Relaxed structures from a DFT study of these cases:
- pseudomorphic Co on bare TiC(100)
- Co (P63/mmc)

They can include metastable forms and reference structures, such as a clean host or a free molecule. Learned potentials proposed many of the starting structures, and made any amorphous part.

Whole layers (C4CoTi4, net moment 2.6 μB), relaxed in r2SCAN+rVV10 with the first 4 atoms held:
9
Lattice="2.5421 -1.6947 0 1.6947 2.5421 0 0 0 28.5" pbc="T T F"
Ti 0 0 2
C 2.118 0.424 2
C 0 0 4.16
Ti 2.118 0.424 4.16
Ti 0.001 0 6.289
C 2.116 0.423 6.327
Ti 2.109 0.422 8.406
C 0.014 0.003 8.492
Co 0.155 0.031 10.361

Whole layers (C4CoTi4, net moment 2.1 μB), relaxed in r2SCAN+rVV10 with the first 4 atoms held:
9
Lattice="2.5421 -1.6947 0 1.6947 2.5421 0 0 0 28.5" pbc="T T F"
Ti 0 0 2
C 2.118 0.424 2
C 0 0 4.16
Ti 2.118 0.424 4.16
Ti 0 0 6.276
C 2.118 0.424 6.321
Ti 2.118 0.424 8.377
C 0 0 8.699
Co 1.271 -0.848 10.306

Whole layers (C4CoTi4, net moment 1 μB), relaxed in PBEsol with the first 4 atoms held:
9
Lattice="2.5421 -1.6947 0 1.6947 2.5421 0 0 0 28.5" pbc="T T F"
Ti 0 0 2
C 2.118 0.424 2
C 0 0 4.16
Ti 2.118 0.424 4.16
Ti 0 0 6.276
C 2.118 0.424 6.294
C 0 0 8.408
Ti 2.118 0.424 8.383
Co 0 0 10.173

Whole layers (C4CoTi4, net moment 1.2 μB), relaxed in rev-vdW-DF2 with the first 4 atoms held:
9
Lattice="2.5421 -1.6947 0 1.6947 2.5421 0 0 0 28.5" pbc="T T F"
Ti 0 0 2
C 2.118 0.424 2
C 0 0 4.16
Ti 2.118 0.424 4.16
Ti 0 0 6.296
C 2.118 0.424 6.314
Ti 2.118 0.424 8.416
C 0 0 8.45
Co 0 0 10.244

Whole layers (C4CoTi4, net moment 1.4 μB), relaxed in RPBE with the first 4 atoms held:
9
Lattice="2.5421 -1.6947 0 1.6947 2.5421 0 0 0 28.5" pbc="T T F"
Ti 0 0 2
C 2.118 0.424 2
C 0 0 4.16
Ti 2.118 0.424 4.16
Ti 0 0 6.325
C 2.118 0.424 6.349
C 2.542 -1.695 8.529
Ti 2.119 0.424 8.471
Co 0.001 -0.001 10.353

Whole layers (C4CoTi4, net moment 2.6 μB), relaxed in r2SCAN+rVV10 with the first 4 atoms held:
9
Lattice="2.5421 -1.6947 0 1.6947 2.5421 0 0 0 28.5" pbc="T T F"
Ti 0 0 2
C 2.118 0.424 2
C 0 0 4.16
Ti 2.118 0.424 4.16
C 2.12 0.426 6.326
Ti 1.694 2.541 6.289
Ti 2.125 0.432 8.407
C 4.229 0.837 8.49
Co 4.145 0.73 10.36

Whole layers (C4CoTi4, net moment 2.6 μB), relaxed in r2SCAN+rVV10 with the first 4 atoms held:
9
Lattice="2.5421 -1.6947 0 1.6947 2.5421 0 0 0 28.5" pbc="T T F"
Ti 0 0 2
C 2.118 0.424 2
C 0 0 4.16
Ti 2.118 0.424 4.16
C 2.12 0.422 6.327
Ti 4.235 0.848 6.289
Ti 2.126 0.417 8.407
C 4.224 0.853 8.49
Co 4.108 0.925 10.361

Whole layers (C4Co2Ti4, net moment 4 μB), relaxed in r2SCAN+rVV10 with the first 4 atoms held:
10
Lattice="2.5421 -1.6947 0 1.6947 2.5421 0 0 0 28.5" pbc="T T F"
Ti 0 0 2
C 2.118 0.424 2
C 0 0 4.16
Ti 2.118 0.424 4.16
Ti 0 0 6.3
C 2.118 0.424 6.319
Ti 2.118 0.424 8.412
C 0 0 8.467
Co 0 0 10.393
Co 2.118 0.424 11.377

Whole layers (C4Co2Ti4, net moment 4.1 μB), relaxed in r2SCAN+rVV10 with the first 4 atoms held:
10
Lattice="2.5421 -1.6947 0 1.6947 2.5421 0 0 0 28.5" pbc="T T F"
Ti 0 0 2
C 2.118 0.424 2
C 0 0 4.16
Ti 2.118 0.424 4.16
Ti 0 0 6.282
C 2.118 0.424 6.319
Ti 2.118 0.423 8.381
C 1.694 2.541 8.65
Co 2.965 1.693 10.371
Co 0.846 1.269 11.341

Whole layers (C4Co2Ti4, net moment 3.8 μB), relaxed in PBEsol with the first 4 atoms held:
10
Lattice="2.5421 -1.6947 0 1.6947 2.5421 0 0 0 28.5" pbc="T T F"
Ti 0 0 2
C 2.118 0.424 2
C 0 0 4.16
Ti 2.118 0.424 4.16
Ti 0 0 6.278
C 2.119 0.424 6.294
C 0 0 8.42
Ti 2.119 0.424 8.384
Co 0 0 10.29
Co 2.118 0.424 11.257

Whole layers (C4Co2Ti4, net moment 3.8 μB), relaxed in rev-vdW-DF2 with the first 4 atoms held:
10
Lattice="2.5421 -1.6947 0 1.6947 2.5421 0 0 0 28.5" pbc="T T F"
Ti 0 0 2
C 2.118 0.424 2
C 0 0 4.16
Ti 2.118 0.424 4.16
Ti 0 0 6.298
C 2.118 0.424 6.314
Ti 2.118 0.424 8.419
C 0 0 8.46
Co 0 0 10.355
Co 2.118 0.423 11.353

Whole layers (C4Co2Ti4, net moment 3.9 μB), relaxed in RPBE with the first 4 atoms held:
10
Lattice="2.5421 -1.6947 0 1.6947 2.5421 0 0 0 28.5" pbc="T T F"
Ti 0 0 2
C 2.118 0.424 2
C 0 0 4.16
Ti 2.118 0.424 4.16
Ti 0 0 6.327
C 2.118 0.424 6.347
C 0 0 8.529
Ti 2.119 0.424 8.472
Co 0 0 10.46
Co 2.119 0.424 11.53

Whole layers (C4Co3Ti4, net moment 5 μB), relaxed in PBEsol with the first 4 atoms held:
11
Lattice="2.5421 -1.6947 0 1.6947 2.5421 0 0 0 28.5" pbc="T T F"
Ti 0 0 2
C 2.118 0.424 2
C 0 0 4.16
Ti 2.118 0.424 4.16
Ti 0 0 6.281
C 2.118 0.424 6.296
C 0 0 8.41
Ti 2.118 0.424 8.384
Co 0 0 10.265
Co 2.118 0.424 11.543
Co 0 0 12.536

Whole layers (C4Co3Ti4, net moment 4.9 μB), relaxed in rev-vdW-DF2 with the first 4 atoms held:
11
Lattice="2.5421 -1.6947 0 1.6947 2.5421 0 0 0 28.5" pbc="T T F"
Ti 0 0 2
C 2.118 0.424 2
C 0 0 4.16
Ti 2.118 0.424 4.16
Ti 0 0 6.3
C 2.118 0.424 6.315
C 0 0 8.447
Ti 2.118 0.423 8.419
Co 1.694 2.542 10.322
Co 2.118 0.423 11.617
Co 1.694 2.542 12.637

Whole layers (C4Co3Ti4, net moment 5 μB), relaxed in RPBE with the first 4 atoms held:
11
Lattice="2.5421 -1.6947 0 1.6947 2.5421 0 0 0 28.5" pbc="T T F"
Ti 0 0 2
C 2.118 0.424 2
C 0 0 4.16
Ti 2.118 0.424 4.16
Ti 0 0 6.331
C 2.118 0.424 6.348
C 0 0 8.518
Ti 2.118 0.424 8.475
Co 0 0 10.418
Co 2.119 0.424 11.751
Co 0 0 12.812

Whole layers (C4Co3Ti4, net moment 5.6 μB), relaxed in r2SCAN+rVV10 with the first 4 atoms held:
11
Lattice="2.5421 -1.6947 0 1.6947 2.5421 0 0 0 28.5" pbc="T T F"
Ti 0 0 2
C 2.118 0.424 2
C 0 0 4.16
Ti 2.118 0.424 4.16
Ti 0 0 6.302
C 2.118 0.424 6.321
Ti 2.119 0.424 8.421
C 0 0 8.452
Co 0 0 10.343
Co 2.117 0.424 11.552
Co 1.694 2.542 12.707
